Relaxed structures from a DFT study of interstitial H at the 30° Shockley partial in Ge (Fd-3m)

They can include metastable forms and reference structures, such as a clean host or a free molecule. Learned potentials proposed many of the starting structures, and made any amorphous part.

The defect in the perfect supercell (Ge576H, net moment 1 μB), relaxed in r2SCAN:
577
Lattice="20.8635 -19.6703 0 20.8635 19.6703 0 0 0 16.0607" pbc="T T T"
Ge 20.864 -17.209 0.001
Ge 23.182 -16.392 0.001
Ge 16.23 -13.922 0
Ge 23.182 -13.934 0
Ge 18.549 -13.107 0
Ge 25.499 -13.117 0
Ge 18.548 -10.65 -0.001
Ge 25.499 -10.658 0
Ge 11.591 -10.649 0
Ge 13.909 -9.831 0
Ge 20.866 -9.833 -0.001
Ge 27.816 -9.842 0
Ge 13.91 -7.374 -0.001
Ge 20.866 -7.376 -0.001
Ge 9.271 -6.555 0
Ge 16.228 -6.556 0
Ge 23.184 -6.556 -0.001
Ge 30.141 -6.561 0.006
Ge 9.271 -4.098 0
Ge 16.229 -4.099 -0.001
Ge 23.183 -4.098 -0.001
Ge 37.085 -4.095 0.01
Ge 4.633 -3.278 0
Ge 11.59 -3.28 0
Ge 18.547 -3.281 0
Ge 25.5 -3.276 0.001
Ge 4.634 -0.821 0
Ge 11.591 -0.823 0
Ge 18.548 -0.824 0
Ge 25.5 -0.817 -0.001
Ge 32.443 -0.754 0.019
Ge 39.411 -0.815 0
Ge 0.001 0.002 0.002
Ge 6.952 -0.004 0.001
Ge 13.909 -0.006 0
Ge 20.865 -0.001 -0.001
Ge 27.817 0.006 0.001
Ge 34.777 0.023 0.004
Ge 6.952 2.452 0
Ge 13.91 2.451 0.001
Ge 20.865 2.457 0
Ge 27.818 2.465 0.001
Ge 34.775 2.479 0.002
Ge 9.271 3.267 0.002
Ge 16.229 3.267 0.001
Ge 23.182 3.279 0
Ge 30.133 3.293 0.001
Ge 37.095 3.292 0.001
Ge 9.269 5.723 0.002
Ge 16.23 5.723 0.003
Ge 23.182 5.737 0
Ge 30.134 5.749 -0.001
Ge 11.589 6.536 0.003
Ge 18.546 6.55 0.001
Ge 25.499 6.559 0
Ge 32.453 6.565 0
Ge 11.588 8.992 0.006
Ge 18.547 9.009 0.003
Ge 25.499 9.017 0
Ge 13.922 9.766 0.027
Ge 20.863 9.833 0.001
Ge 27.816 9.839 0
Ge 20.864 12.291 0.001
Ge 27.816 12.297 0
Ge 23.18 13.114 0.001
Ge 23.179 15.572 0
Ge 18.544 16.394 -0.001
Ge 32.42 -3.196 0.059
Ge 13.944 12.21 0.058
Ge 19.706 -16.388 2.008
Ge 19.705 -13.93 2.007
Ge 26.658 -13.937 2.008
Ge 15.069 -13.105 2.008
Ge 22.023 -13.113 2.008
Ge 22.023 -10.655 2.007
Ge 28.975 -10.662 2.008
Ge 15.069 -10.649 2.007
Ge 10.43 -9.831 2.008
Ge 17.388 -9.832 2.007
Ge 24.341 -9.836 2.007
Ge 10.431 -7.374 2.007
Ge 17.388 -7.375 2.007
Ge 24.343 -7.378 2.006
Ge 31.293 -7.388 2.013
Ge 12.75 -6.556 2.007
Ge 19.707 -6.557 2.007
Ge 26.661 -6.558 2.007
Ge 33.606 -6.561 2.008
Ge 5.793 -4.097 2.007
Ge 12.75 -4.099 2.007
Ge 19.707 -4.1 2.007
Ge 26.661 -4.098 2.006
Ge 33.623 -4.095 2.009
Ge 8.112 -3.28 2.008
Ge 15.069 -3.281 2.007
Ge 22.024 -3.278 2.007
Ge 28.978 -3.276 2.008
Ge 35.934 -3.266 2.015
Ge 1.16 -0.819 2.009
Ge 8.112 -0.823 2.008
Ge 15.069 -0.824 2.007
Ge 22.024 -0.82 2.007
Ge 28.977 -0.815 2.007
Ge 35.933 -0.808 2.009
Ge 3.478 0 2.009
Ge 10.431 -0.006 2.009
Ge 17.388 -0.006 2.008
Ge 24.341 0.001 2.007
Ge 31.283 0.04 2.026
Ge 38.252 0.007 2.008
Ge 3.477 2.458 2.008
Ge 10.431 2.45 2.009
Ge 17.389 2.451 2.009
Ge 24.341 2.46 2.007
Ge 31.289 2.491 2.017
Ge 38.251 2.465 2.007
Ge 5.795 3.275 2.008
Ge 12.75 3.266 2.01
Ge 19.705 3.275 2.008
Ge 26.657 3.283 2.008
Ge 33.612 3.293 2.011
Ge 12.751 5.722 2.011
Ge 19.706 5.733 2.008
Ge 26.658 5.741 2.008
Ge 33.614 5.749 2.008
Ge 15.075 6.523 2.021
Ge 8.113 6.55 2.009
Ge 22.022 6.556 2.008
Ge 28.975 6.565 2.008
Ge 15.084 8.973 2.032
Ge 22.023 9.014 2.008
Ge 28.975 9.022 2.007
Ge 10.431 9.823 2.01
Ge 17.388 9.829 2.01
Ge 24.339 9.836 2.008
Ge 17.385 12.292 2.009
Ge 24.339 12.294 2.008
Ge 19.703 13.113 2.008
Ge 26.656 13.116 2.007
Ge 19.703 15.573 2.008
Ge 22.021 16.393 2.008
Ge 20.864 -17.21 4.015
Ge 23.182 -16.391 4.015
Ge 16.227 -13.928 4.015
Ge 23.182 -13.933 4.015
Ge 18.546 -13.111 4.015
Ge 25.5 -13.115 4.015
Ge 18.546 -10.653 4.015
Ge 25.5 -10.657 4.015
Ge 11.59 -10.648 4.015
Ge 13.909 -9.831 4.015
Ge 20.864 -9.835 4.015
Ge 27.818 -9.838 4.016
Ge 13.91 -7.374 4.015
Ge 20.866 -7.377 4.014
Ge 27.818 -7.38 4.015
Ge 9.271 -6.555 4.015
Ge 16.228 -6.557 4.015
Ge 23.183 -6.557 4.014
Ge 30.135 -6.558 4.017
Ge 9.272 -4.098 4.015
Ge 16.229 -4.1 4.015
Ge 23.184 -4.099 4.014
Ge 30.137 -4.099 4.015
Ge 37.093 -4.097 4.019
Ge 4.634 -3.278 4.015
Ge 11.59 -3.281 4.016
Ge 18.548 -3.283 4.014
Ge 25.501 -3.277 4.014
Ge 32.453 -3.275 4.015
Ge 4.636 -0.82 4.016
Ge 11.591 -0.824 4.016
Ge 18.548 -0.826 4.014
Ge 25.5 -0.819 4.015
Ge 32.454 -0.813 4.014
Ge 39.41 -0.816 4.015
Ge 0.001 0.002 4.016
Ge 6.954 -0.002 4.016
Ge 13.91 -0.007 4.016
Ge 20.864 -0.002 4.015
Ge 27.817 0.003 4.015
Ge 34.771 0.008 4.017
Ge 13.911 2.45 4.017
Ge 6.954 2.456 4.016
Ge 20.865 2.456 4.015
Ge 27.817 2.463 4.015
Ge 34.772 2.467 4.016
Ge 9.273 3.273 4.016
Ge 16.231 3.262 4.021
Ge 23.181 3.279 4.015
Ge 30.129 3.299 4.023
Ge 37.09 3.284 4.015
Ge 9.273 5.731 4.016
Ge 16.235 5.716 4.025
Ge 23.182 5.737 4.015
Ge 30.132 5.753 4.019
Ge 11.591 6.548 4.016
Ge 18.547 6.552 4.016
Ge 25.498 6.559 4.015
Ge 32.453 6.565 4.016
Ge 11.593 9.007 4.018
Ge 18.548 9.012 4.017
Ge 25.499 9.018 4.016
Ge 13.91 9.827 4.018
Ge 20.864 9.834 4.017
Ge 27.814 9.843 4.014
Ge 13.911 12.289 4.015
Ge 20.862 12.293 4.016
Ge 27.816 12.299 4.014
Ge 16.226 13.114 4.016
Ge 23.18 13.115 4.016
Ge 23.18 15.573 4.015
Ge 18.546 16.395 4.016
Ge 19.704 -16.389 6.023
Ge 19.705 -13.931 6.022
Ge 26.659 -13.936 6.022
Ge 15.068 -13.108 6.022
Ge 22.023 -13.113 6.022
Ge 15.068 -10.651 6.022
Ge 22.023 -10.655 6.022
Ge 28.977 -10.66 6.023
Ge 10.43 -9.829 6.023
Ge 17.386 -9.833 6.022
Ge 24.341 -9.836 6.022
Ge 10.431 -7.373 6.022
Ge 17.388 -7.376 6.022
Ge 24.341 -7.378 6.021
Ge 31.297 -7.382 6.022
Ge 12.75 -6.556 6.022
Ge 19.707 -6.558 6.022
Ge 26.659 -6.557 6.022
Ge 33.613 -6.558 6.022
Ge 5.793 -4.097 6.023
Ge 12.75 -4.099 6.022
Ge 19.707 -4.101 6.022
Ge 26.66 -4.099 6.022
Ge 33.614 -4.097 6.022
Ge 8.112 -3.279 6.023
Ge 15.069 -3.282 6.023
Ge 22.025 -3.279 6.022
Ge 28.977 -3.276 6.022
Ge 35.93 -3.273 6.023
Ge 1.159 -0.819 6.023
Ge 8.114 -0.821 6.023
Ge 15.07 -0.825 6.022
Ge 22.023 -0.821 6.021
Ge 28.977 -0.817 6.022
Ge 35.932 -0.815 6.022
Ge 3.477 0.001 6.023
Ge 10.432 -0.004 6.023
Ge 17.39 -0.013 6.023
Ge 24.339 0.001 6.022
Ge 31.294 0.006 6.021
Ge 38.25 0.005 6.022
Ge 17.393 2.442 6.023
Ge 3.477 2.458 6.022
Ge 10.432 2.454 6.023
Ge 24.34 2.459 6.022
Ge 31.294 2.467 6.022
Ge 38.25 2.463 6.022
Ge 5.795 3.276 6.023
Ge 12.751 3.271 6.023
Ge 19.706 3.275 6.023
Ge 26.656 3.282 6.022
Ge 33.611 3.287 6.023
Ge 12.752 5.729 6.022
Ge 19.707 5.734 6.023
Ge 26.657 5.741 6.022
Ge 33.613 5.745 6.022
Ge 15.07 6.549 6.023
Ge 8.114 6.552 6.023
Ge 22.023 6.556 6.023
Ge 28.97 6.574 6.021
Ge 15.07 9.009 6.024
Ge 22.024 9.014 6.023
Ge 28.973 9.028 6.021
Ge 10.431 9.83 6.023
Ge 17.386 9.832 6.023
Ge 24.34 9.837 6.024
Ge 17.387 12.291 6.023
Ge 24.339 12.295 6.023
Ge 19.703 13.114 6.023
Ge 26.656 13.116 6.023
Ge 19.705 15.573 6.023
Ge 22.022 16.393 6.024
Ge 20.863 -17.21 8.03
Ge 23.181 -16.392 8.03
Ge 16.227 -13.928 8.029
Ge 23.182 -13.934 8.03
Ge 18.546 -13.11 8.029
Ge 25.5 -13.115 8.03
Ge 18.546 -10.653 8.029
Ge 25.499 -10.657 8.029
Ge 11.59 -10.648 8.029
Ge 13.909 -9.831 8.029
Ge 20.864 -9.835 8.029
Ge 27.817 -9.838 8.03
Ge 13.91 -7.374 8.029
Ge 20.865 -7.377 8.03
Ge 27.817 -7.38 8.028
Ge 9.271 -6.555 8.03
Ge 16.228 -6.557 8.03
Ge 23.183 -6.557 8.03
Ge 30.134 -6.558 8.026
Ge 9.272 -4.098 8.03
Ge 16.229 -4.1 8.03
Ge 23.184 -4.099 8.029
Ge 30.137 -4.099 8.029
Ge 37.092 -4.097 8.027
Ge 4.634 -3.277 8.031
Ge 11.59 -3.281 8.03
Ge 18.548 -3.283 8.031
Ge 25.501 -3.277 8.029
Ge 32.452 -3.274 8.03
Ge 4.636 -0.82 8.03
Ge 11.591 -0.824 8.03
Ge 18.549 -0.827 8.031
Ge 25.499 -0.819 8.028
Ge 32.453 -0.811 8.028
Ge 39.409 -0.816 8.029
Ge 0 0.002 8.03
Ge 6.954 -0.002 8.03
Ge 13.91 -0.007 8.03
Ge 20.865 -0.002 8.03
Ge 27.815 0.004 8.028
Ge 34.77 0.009 8.027
Ge 6.954 2.456 8.03
Ge 13.911 2.45 8.029
Ge 20.865 2.456 8.03
Ge 27.817 2.463 8.029
Ge 34.772 2.467 8.029
Ge 9.273 3.274 8.03
Ge 16.232 3.263 8.026
Ge 23.182 3.279 8.03
Ge 30.128 3.3 8.02
Ge 37.09 3.284 8.029
Ge 9.273 5.731 8.03
Ge 16.234 5.717 8.022
Ge 23.183 5.737 8.03
Ge 30.132 5.754 8.024
Ge 11.592 6.548 8.029
Ge 18.546 6.552 8.03
Ge 25.499 6.56 8.03
Ge 32.452 6.566 8.028
Ge 11.593 9.007 8.028
Ge 18.547 9.012 8.03
Ge 25.499 9.018 8.03
Ge 13.91 9.828 8.031
Ge 20.863 9.834 8.03
Ge 27.816 9.842 8.031
Ge 13.911 12.29 8.03
Ge 20.862 12.293 8.031
Ge 27.816 12.298 8.031
Ge 16.226 13.114 8.03
Ge 23.18 13.114 8.031
Ge 23.18 15.573 8.031
Ge 18.546 16.395 8.03
Ge 19.705 -16.388 10.037
Ge 19.705 -13.93 10.037
Ge 26.658 -13.937 10.037
Ge 15.069 -13.105 10.036
Ge 22.023 -13.113 10.037
Ge 22.023 -10.655 10.036
Ge 28.974 -10.661 10.037
Ge 15.069 -10.649 10.036
Ge 10.431 -9.831 10.038
Ge 17.388 -9.832 10.037
Ge 24.34 -9.836 10.036
Ge 10.431 -7.374 10.037
Ge 17.388 -7.375 10.037
Ge 24.343 -7.378 10.037
Ge 31.293 -7.388 10.03
Ge 12.75 -6.556 10.037
Ge 19.707 -6.558 10.038
Ge 26.66 -6.557 10.037
Ge 33.604 -6.559 10.036
Ge 5.793 -4.097 10.038
Ge 12.75 -4.099 10.037
Ge 19.707 -4.101 10.038
Ge 26.66 -4.098 10.037
Ge 33.621 -4.094 10.037
Ge 8.112 -3.28 10.038
Ge 15.069 -3.281 10.037
Ge 22.024 -3.278 10.037
Ge 28.979 -3.276 10.037
Ge 35.934 -3.266 10.032
Ge 1.159 -0.818 10.038
Ge 8.112 -0.823 10.038
Ge 15.07 -0.824 10.037
Ge 22.024 -0.821 10.037
Ge 28.976 -0.814 10.035
Ge 35.933 -0.807 10.035
Ge 3.477 0 10.038
Ge 10.431 -0.006 10.038
Ge 17.388 -0.006 10.038
Ge 24.341 0.001 10.037
Ge 31.28 0.043 10.014
Ge 38.252 0.007 10.037
Ge 3.477 2.458 10.037
Ge 10.431 2.451 10.037
Ge 17.389 2.451 10.037
Ge 24.341 2.459 10.037
Ge 31.288 2.492 10.024
Ge 38.251 2.466 10.036
Ge 5.795 3.276 10.038
Ge 12.75 3.267 10.037
Ge 19.705 3.275 10.037
Ge 26.658 3.283 10.037
Ge 33.612 3.293 10.034
Ge 12.751 5.723 10.034
Ge 19.706 5.733 10.037
Ge 26.659 5.741 10.037
Ge 33.614 5.749 10.035
Ge 15.075 6.524 10.028
Ge 8.113 6.55 10.037
Ge 22.022 6.556 10.038
Ge 28.975 6.565 10.036
Ge 15.08 8.976 10.02
Ge 22.022 9.014 10.038
Ge 28.976 9.022 10.037
Ge 10.43 9.823 10.036
Ge 17.386 9.83 10.038
Ge 24.339 9.836 10.038
Ge 17.385 12.292 10.037
Ge 24.339 12.294 10.038
Ge 19.703 13.114 10.039
Ge 26.656 13.116 10.038
Ge 19.702 15.573 10.038
Ge 22.021 16.393 10.039
Ge 20.864 -17.208 12.045
Ge 23.182 -16.391 12.045
Ge 16.229 -13.922 12.043
Ge 23.182 -13.932 12.044
Ge 18.548 -13.107 12.045
Ge 25.5 -13.116 12.044
Ge 18.547 -10.65 12.044
Ge 25.499 -10.656 12.043
Ge 11.591 -10.649 12.045
Ge 13.909 -9.831 12.045
Ge 20.866 -9.833 12.045
Ge 27.816 -9.84 12.045
Ge 13.91 -7.374 12.045
Ge 20.866 -7.376 12.045
Ge 27.819 -7.378 12.046
Ge 9.271 -6.555 12.046
Ge 16.229 -6.557 12.045
Ge 23.184 -6.556 12.044
Ge 30.142 -6.56 12.035
Ge 9.272 -4.098 12.045
Ge 16.229 -4.099 12.045
Ge 23.183 -4.098 12.044
Ge 37.086 -4.094 12.038
Ge 4.633 -3.279 12.046
Ge 11.59 -3.28 12.045
Ge 18.547 -3.281 12.045
Ge 25.5 -3.276 12.044
Ge 32.42 -3.195 11.987
Ge 4.634 -0.822 12.046
Ge 11.591 -0.823 12.045
Ge 18.548 -0.824 12.045
Ge 25.5 -0.818 12.044
Ge 32.441 -0.751 12.018
Ge 39.411 -0.813 12.045
Ge 0.001 0.003 12.045
Ge 6.952 -0.004 12.045
Ge 13.909 -0.006 12.045
Ge 20.865 -0.002 12.045
Ge 27.816 0.007 12.042
Ge 34.776 0.024 12.039
Ge 6.951 2.452 12.045
Ge 13.91 2.451 12.045
Ge 20.865 2.457 12.045
Ge 27.818 2.465 12.044
Ge 34.774 2.479 12.042
Ge 9.27 3.268 12.045
Ge 16.229 3.267 12.046
Ge 23.182 3.279 12.045
Ge 30.133 3.292 12.042
Ge 37.095 3.292 12.043
Ge 9.269 5.723 12.044
Ge 16.231 5.723 12.043
Ge 23.182 5.737 12.045
Ge 30.135 5.748 12.044
Ge 11.589 6.537 12.043
Ge 18.546 6.55 12.044
Ge 25.499 6.559 12.045
Ge 32.454 6.564 12.044
Ge 11.586 8.993 12.041
Ge 18.547 9.009 12.044
Ge 25.499 9.017 12.046
Ge 13.92 9.77 12.026
Ge 20.863 9.833 12.046
Ge 27.816 9.839 12.045
Ge 13.943 12.213 11.986
Ge 20.863 12.291 12.044
Ge 27.816 12.297 12.045
Ge 23.18 13.113 12.046
Ge 23.179 15.571 12.046
Ge 18.544 16.396 12.047
Ge 30.131 -4.094 12.054
Ge 16.231 13.111 12.053
Ge 19.717 -16.373 14.054
Ge 26.646 -13.952 14.052
Ge 19.712 -13.919 14.052
Ge 15.069 -13.106 14.052
Ge 22.029 -13.106 14.053
Ge 28.949 -10.697 14.052
Ge 15.069 -10.649 14.052
Ge 22.027 -10.65 14.052
Ge 10.431 -9.831 14.053
Ge 17.388 -9.832 14.053
Ge 24.344 -9.833 14.052
Ge 31.229 -7.46 14.051
Ge 10.431 -7.374 14.053
Ge 17.388 -7.375 14.052
Ge 24.344 -7.375 14.052
Ge 33.614 -6.999 14.054
Ge 12.75 -6.556 14.053
Ge 19.707 -6.557 14.053
Ge 26.662 -6.555 14.053
H 33.613 -5.327 14.055
Ge 5.793 -4.098 14.053
Ge 12.75 -4.099 14.053
Ge 19.707 -4.099 14.052
Ge 26.657 -4.096 14.052
Ge 33.613 -3.656 14.052
Ge 8.112 -3.28 14.053
Ge 15.069 -3.281 14.053
Ge 22.024 -3.278 14.052
Ge 28.97 -3.266 14.054
Ge 35.998 -3.195 14.054
Ge 1.156 -0.822 14.053
Ge 8.112 -0.822 14.053
Ge 15.069 -0.824 14.053
Ge 22.024 -0.82 14.052
Ge 28.976 -0.807 14.052
Ge 35.961 -0.751 14.051
Ge 3.473 -0.005 14.054
Ge 10.431 -0.005 14.053
Ge 17.388 -0.007 14.053
Ge 24.341 0.002 14.052
Ge 31.29 0.023 14.05
Ge 38.278 0.042 14.054
Ge 3.471 2.451 14.053
Ge 10.431 2.452 14.053
Ge 17.389 2.45 14.054
Ge 24.341 2.46 14.053
Ge 31.292 2.479 14.052
Ge 38.265 2.491 14.052
Ge 5.788 3.264 14.053
Ge 12.75 3.268 14.053
Ge 19.705 3.275 14.053
Ge 26.658 3.282 14.053
Ge 33.613 3.291 14.053
Ge 12.75 5.725 14.053
Ge 19.705 5.733 14.053
Ge 26.658 5.741 14.053
Ge 33.614 5.747 14.052
Ge 8.099 6.524 14.054
Ge 15.071 6.537 14.054
Ge 22.022 6.556 14.053
Ge 28.975 6.565 14.052
Ge 15.074 8.993 14.055
Ge 22.022 9.014 14.054
Ge 28.975 9.022 14.052
Ge 10.402 9.767 14.055
Ge 17.388 9.823 14.054
Ge 24.339 9.836 14.054
Ge 17.393 12.282 14.052
Ge 24.339 12.294 14.054
Ge 19.707 13.112 14.054
Ge 26.657 13.115 14.053
Ge 19.701 15.57 14.053
Ge 22.019 16.391 14.054
Ge 27.82 -7.38 16.059
Ge 30.132 -4.095 16.053
Ge 16.232 13.11 16.052
